Relaxed structures from a DFT study of these cases:
- an O vacancy with added 2 F near the interface of amorphous Al2O3 on amorphous SiO2
- an O vacancy near the interface of amorphous Al2O3 on amorphous SiO2

They can include metastable forms and reference structures, such as a clean host or a free molecule. Learned potentials proposed many of the starting structures, and made any amorphous part.

A periodic cell (Al52F2O147Si35), relaxed in r2SCAN:
236
Lattice="11 0 0 0 11 0 0 0 24.3453" pbc="T T T"
Al 2.391 8.427 0.035
Al 5.356 1.006 0.132
Al 2.497 2.919 0.13
O 2.881 6.356 0.195
Si 7.115 7.431 0.278
O 1.041 1.963 0.35
Si 8.895 5.167 0.406
O 4.194 8.716 0.367
O 4.067 2.158 0.495
Al 5.993 4.827 0.574
O 2.389 10.31 0.58
Al 0.881 0.224 0.732
Al 10.512 2.815 0.837
O 7.646 4.356 1.125
O 9.445 1.535 1.175
O 6.046 6.548 1.185
Al 9.835 7.779 1.233
O 8.073 8.303 1.3
O 9.548 6.049 1.638
Al 3.833 10.032 1.61
O 5.144 0.203 1.74
O 1.84 8.011 1.675
O 2.641 3.71 1.756
Al 2.378 6.335 1.928
O 5.438 4.092 2.054
Al 4.169 2.942 2.168
O 10.921 3.542 2.394
O 0.624 10.87 2.479
Al 8.512 1.254 2.565
O 10.475 8.562 2.605
O 7.499 10.827 2.801
O 1.18 5.545 2.932
Al 5.419 6.776 2.926
Al 7.414 9.083 2.915
Al 1.247 9.197 2.861
Al 7.126 4.101 2.982
Al 10.322 5.155 2.975
O 5.8 8.457 2.991
O 7.095 2.266 3.099
Al 1.522 3.697 3.182
O 3.671 6.448 3.186
O 3.07 9.887 3.177
Al 5.934 0.862 3.268
O 4.429 2.005 3.632
O 8.76 4.378 3.659
Al 0.345 0.885 3.89
O 1.68 2.002 3.864
O 6.343 5.585 3.913
O 9.614 1.334 3.964
O 8.369 8.44 4.226
O 10.153 6.273 4.313
Al 10.179 8.007 4.335
O 2.753 4.087 4.432
O 0.986 8.525 4.467
Al 3.872 10.264 4.697
O 5.562 10.84 4.697
Al 3.005 5.776 4.789
Al 3.164 2.349 4.975
Al 9.114 5.168 5.307
Al 9.435 2.354 5.4
O 10.896 3.3 5.397
O 0.302 10.907 5.424
O 3.019 0.544 5.597
O 3.487 8.78 5.601
Al 6.212 5.925 5.739
O 4.382 5.721 5.833
O 8.375 3.611 6.028
O 7.992 6.346 5.966
Al 7.866 8.193 5.991
Al 1.783 8.332 5.977
O 6.062 7.697 6.15
O 1.961 6.591 6.151
O 10.004 8.397 6.166
Al 6.472 0.024 6.282
O 8 10.072 6.267
Al 9.781 10.422 6.393
Al 1.627 0.175 6.583
O 9.562 1.226 6.738
O 6.555 1.653 6.712
O 3.509 2.961 6.674
O 10.268 5.448 6.708
Al 4.65 8.438 6.859
Al 10.99 3.915 7.011
O 6.091 4.572 6.992
Al 7.135 3.176 7.166
O 5.468 9.954 7.198
Al 4.332 4.536 7.26
O 1.638 9.543 7.353
Al 9.79 6.905 7.536
O 1.259 1.449 7.724
O 1.544 4.235 7.685
Al 1.824 5.95 7.875
O 8.326 8.093 7.908
O 10.054 10.456 8.222
Al 2.521 2.808 8.253
Al 10.491 1.327 8.358
O 10.121 3.143 8.386
O 3.536 5.845 8.352
O 0.421 7.007 8.441
O 3.9 8.698 8.505
Al 8.568 9.706 8.693
O 8.861 5.9 8.866
O 7.424 3.422 8.961
O 4.267 3.568 8.955
Al 2.345 9.373 9.023
Al 5.533 9.589 8.955
O 7.123 10.524 9.079
Al 9.037 4.187 9.355
Al 7.819 7.241 9.477
O 4.922 0.062 9.739
O 6.172 7.981 9.679
Al 5.848 3.656 9.809
O 1.901 2.735 9.938
O 2.342 10.834 10.007
Al 3.69 5.325 10.146
O 1.7 5.46 10.143
F 8.682 8.734 10.133
O 10.797 1.073 10.209
Al 0.616 6.882 10.228
O 1.841 8.199 10.323
O 5.551 5.255 10.431
Al 6.58 0.56 10.49
Al 1.575 1.26 10.834
O 9.816 4.159 10.931
O 8.29 0.7 10.951
O 6.002 2.342 11.03
O 3.957 6.867 11.122
O 7.714 6.637 11.156
Al 5.83 6.941 11.219
Al 3.942 10.783 11.153
Si 9.784 0.369 11.323
Al 1.456 3.975 11.262
O 10.303 7.168 11.254
F 10.339 9.887 11.288
Si 2.877 7.963 11.639
O 3.272 4.148 11.662
O 3.607 9.306 11.949
O 5.732 10.879 11.943
O 3.057 0.994 12.081
O 0.928 2.388 12.215
O 7.63 3.897 12.208
Si 8.986 7.044 12.152
Si 9.18 4.31 12.426
Si 6.445 2.912 12.557
O 0.882 4.95 12.62
O 10.113 0.761 12.844
O 1.955 7.367 12.797
O 5.969 7.726 12.804
O 9.172 5.761 13.11
O 8.527 8.28 13.085
O 5.298 3.819 13.244
Si 3.691 4.02 13.248
Si 10.809 2.108 13.398
Si 6.054 0.216 13.494
O 6.851 1.644 13.473
O 9.766 3.299 13.506
Si 1.631 5.971 13.582
Si 3.217 1.117 13.717
Si 7.045 8.391 13.791
O 3.101 2.703 14.01
O 3.085 5.31 14.021
O 6.842 9.99 14.129
O 4.631 0.512 14.199
O 2.103 0.225 14.457
O 0.693 6.376 14.808
O 0.219 1.849 14.929
O 7.061 7.709 15.26
Si 1.073 0.674 15.629
Si 10.987 6.537 16.229
O 0.205 10.44 16.157
O 10.361 8.023 16.423
O 9.8 5.456 16.468
O 1.896 1.3 16.847
Si 6.869 7.845 16.853
O 5.398 7.287 17.239
O 1.132 6.311 17.336
O 7.079 9.426 17.3
Si 10.682 9.37 17.254
O 8.158 1.193 17.612
O 7.801 6.745 17.59
O 1.734 3.758 17.665
Si 8.844 5.535 17.782
O 3.211 8.339 17.915
O 8.201 4.026 17.978
Si 1.9 2.238 18.142
O 9.431 9.97 18.059
Si 7.955 10.592 18.079
Si 1.865 5.246 18.279
O 3.42 5.704 18.3
Si 4.221 7.126 18.3
O 0.726 9.029 18.422
Si 8.015 2.526 18.602
O 3.32 2.033 18.897
O 9.757 6.077 19.015
Si 2.213 9.014 18.984
O 0.762 1.737 19.207
O 6.525 2.292 19.233
O 2.645 10.526 19.252
O 7.28 10.77 19.555
O 1.113 5.202 19.725
O 4.723 7.293 19.85
Si 3.339 0.793 19.944
O 9.057 2.423 19.866
Si 6.339 0.959 20.161
O 4.839 0.406 20.255
Si 10.677 5.725 20.302
O 2.333 8.128 20.338
Si 0.8 1.404 20.812
O 9.713 4.699 21.09
Si 3.661 7.535 21.061
O 2.38 1.211 21.208
Si 9.588 3.127 21.243
O 10.944 0.122 21.265
O 0.013 6.812 21.413
O 0.093 2.622 21.594
O 6.642 1.36 21.666
O 3.362 6.204 21.91
O 4.3 8.632 22.062
O 9.93 8.969 22.098
O 8.592 2.814 22.471
Si 10.101 10.507 22.522
Si 0.02 7.878 22.611
O 8.659 0.198 22.735
Si 7.723 1.502 22.839
O 1.53 8.37 22.912
O 2.485 4.082 23.241
Si 3.425 5.378 23.296
Si 5.056 9.16 23.356
O 5.123 10.733 23.364
O 6.474 8.388 23.53
O 4.957 4.922 23.588
O 7.995 6.256 23.89
O 10.843 10.52 23.939
O 10.487 7.394 24.058
O 6.888 1.729 24.2
O 10.009 4.19 24.218

A periodic cell (Al52F2O147Si35), relaxed in HSE06:
236
Lattice="11 0 0 0 11 0 0 0 24.3453" pbc="T T T"
Al 5.355 0.998 0.131
Al 2.376 8.394 0.059
Al 2.498 2.902 0.165
O 2.874 6.327 0.221
Si 7.118 7.405 0.274
O 1.044 1.942 0.387
Si 8.883 5.137 0.427
O 4.177 8.7 0.363
O 4.075 2.155 0.525
Al 5.987 4.814 0.605
O 2.365 10.277 0.614
Al 0.866 0.205 0.773
Al 10.511 2.792 0.863
O 9.449 1.512 1.205
O 7.634 4.343 1.159
O 6.055 6.536 1.199
Al 9.847 7.745 1.24
O 8.088 8.29 1.272
O 9.554 6.019 1.646
Al 3.824 10.009 1.613
O 5.133 0.188 1.742
O 1.862 7.98 1.71
O 2.631 3.683 1.794
Al 2.383 6.301 1.956
O 5.428 4.095 2.093
Al 4.165 2.935 2.201
O 10.918 3.534 2.408
O 0.62 10.846 2.523
Al 8.5 1.255 2.583
O 10.52 8.513 2.609
Al 7.406 9.085 2.843
O 7.483 10.828 2.795
Al 5.425 6.763 2.939
Al 1.258 9.172 2.89
Al 7.122 4.1 3.011
Al 10.314 5.131 3.002
O 1.186 5.522 2.972
O 5.805 8.446 2.973
O 7.078 2.259 3.11
Al 1.509 3.673 3.222
O 3.679 6.422 3.207
O 3.07 9.859 3.189
Al 5.917 0.852 3.27
O 4.405 1.977 3.65
O 8.752 4.368 3.692
Al 0.314 0.859 3.931
O 1.639 1.989 3.929
O 6.361 5.597 3.937
O 9.598 1.35 3.978
O 8.393 8.404 4.101
O 10.144 6.264 4.321
Al 10.195 7.988 4.343
O 2.753 4.056 4.462
O 0.978 8.531 4.532
Al 3.856 10.274 4.698
O 5.542 10.828 4.698
Al 3.014 5.744 4.809
Al 3.147 2.328 5.019
Al 9.4 2.4 5.391
O 10.846 3.373 5.387
Al 9.121 5.188 5.351
O 0.24 10.878 5.461
O 2.986 0.519 5.612
O 3.556 8.799 5.639
O 4.401 5.693 5.829
Al 6.209 5.926 5.767
Al 7.88 8.206 5.8
O 7.987 6.385 6.009
Al 1.87 8.309 5.995
O 8.349 3.649 6.052
O 7.974 10.034 6.136
Al 6.498 0.024 6.239
O 1.996 6.575 6.171
O 6.099 7.722 6.152
O 9.827 8.343 6.2
Al 9.694 10.434 6.429
Al 1.587 0.144 6.597
O 6.57 1.651 6.65
O 9.495 1.246 6.712
O 3.521 2.935 6.719
O 10.288 5.502 6.723
Al 4.736 8.514 6.901
Al 10.994 3.963 7.006
O 6.083 4.583 7.025
Al 7.103 3.169 7.164
Al 4.322 4.532 7.28
O 5.63 9.972 7.285
O 1.672 9.509 7.358
Al 9.824 6.918 7.628
O 1.23 1.475 7.666
O 1.557 4.221 7.691
Al 1.851 5.929 7.932
O 10.091 10.511 8.196
Al 10.482 1.38 8.279
Al 2.494 2.775 8.296
O 10.101 3.165 8.336
O 3.576 5.876 8.339
O 0.448 6.969 8.476
O 3.996 8.751 8.522
O 8.773 8.128 8.557
O 8.708 5.717 8.748
O 7.349 3.332 8.959
O 4.241 3.62 9.005
Al 2.441 9.406 9.011
Al 5.673 9.586 9.027
Al 8.888 9.74 9.156
Al 8.967 4.072 9.345
Al 7.714 6.996 9.396
O 7.299 10.289 9.444
O 6.182 7.881 9.595
O 5.086 0.162 9.684
Al 5.825 3.663 9.845
O 2.517 10.927 9.848
O 1.901 2.651 9.981
O 10.748 1.171 10.081
Al 3.721 5.33 10.127
O 1.754 5.45 10.083
Al 0.675 6.886 10.258
O 1.892 8.22 10.287
O 5.618 5.295 10.416
Al 6.626 0.666 10.512
O 8.263 1.251 10.697
F 9.518 10.034 10.836
Al 1.523 1.103 10.917
O 9.711 4.173 10.922
Al 4.003 10.893 11.045
O 5.95 2.453 11.136
O 7.765 6.775 11.126
O 3.982 6.864 11.123
O 10.282 7.397 11.123
Si 9.662 0.688 11.176
Al 1.517 3.925 11.248
Al 5.833 6.973 11.218
Si 2.94 8.023 11.591
O 3.306 4.164 11.67
O 3.757 9.342 11.751
F 0.809 10.775 11.79
O 5.815 10.959 11.943
O 3.145 1.038 12.061
Si 9.036 7.159 12.107
O 0.883 2.413 12.227
O 7.614 4.015 12.373
Si 9.184 4.383 12.445
O 0.905 5.087 12.461
Si 6.431 3.003 12.642
O 9.797 0.948 12.733
O 2.021 7.46 12.776
O 6.002 7.775 12.777
O 9.272 5.874 13.03
O 8.546 8.366 13.058
O 5.284 3.899 13.341
Si 3.679 4.045 13.268
Si 10.732 2.126 13.361
Si 6.077 0.28 13.506
O 6.854 1.716 13.527
O 9.851 3.441 13.546
Si 1.633 6.043 13.509
Si 3.242 1.133 13.692
Si 7.062 8.449 13.774
O 3.09 2.718 14.001
O 3.032 5.332 14.008
O 6.855 10.037 14.128
O 4.653 0.545 14.203
O 2.154 0.236 14.454
O 0.656 6.422 14.715
O 0.104 1.691 14.853
O 7.061 7.731 15.222
Si 1.065 0.625 15.578
O 0.29 10.345 16.132
Si 10.992 6.524 16.165
O 9.82 5.432 16.421
O 10.35 7.989 16.42
O 1.802 1.337 16.801
Si 6.883 7.841 16.819
O 1.168 6.286 17.231
O 5.414 7.306 17.237
Si 10.711 9.329 17.242
O 7.122 9.413 17.267
O 7.805 6.715 17.52
O 8.169 1.185 17.571
O 1.72 3.76 17.674
Si 8.854 5.516 17.727
O 8.207 4.011 17.923
O 3.234 8.342 17.936
O 9.47 9.986 18.018
Si 7.985 10.586 18.037
Si 1.871 2.231 18.113
Si 1.874 5.26 18.233
O 3.432 5.704 18.258
Si 4.238 7.12 18.294
O 0.731 8.964 18.426
Si 8.025 2.517 18.556
O 3.308 1.999 18.821
O 9.747 6.066 18.969
Si 2.215 8.993 18.998
O 0.761 1.73 19.205
O 6.542 2.281 19.2
O 2.607 10.514 19.265
O 7.294 10.758 19.504
O 1.122 5.28 19.677
O 9.07 2.428 19.814
Si 3.336 0.79 19.897
O 4.729 7.245 19.852
Si 6.346 0.938 20.107
O 4.841 0.397 20.176
Si 10.673 5.748 20.259
O 2.355 8.112 20.351
Si 0.819 1.401 20.805
O 9.743 4.694 21.043
Si 3.677 7.505 21.065
O 2.409 1.248 21.171
Si 9.583 3.127 21.195
O 0.013 0.103 21.297
O 10.973 6.834 21.384
O 6.638 1.295 21.624
O 0.071 2.601 21.578
O 3.376 6.187 21.937
O 4.32 8.607 22.055
O 9.929 8.981 22.12
O 8.544 2.839 22.393
Si 10.128 10.517 22.537
Si 0.002 7.867 22.612
O 8.704 0.245 22.716
Si 7.714 1.508 22.787
O 1.514 8.334 22.937
O 2.49 4.06 23.273
Si 3.425 5.358 23.321
Si 5.048 9.141 23.359
O 5.105 10.712 23.383
O 6.464 8.368 23.543
O 4.954 4.904 23.62
O 7.984 6.217 23.902
O 10.839 10.511 23.968
O 6.876 1.722 24.148
O 10.464 7.364 24.052
O 9.975 4.142 24.234
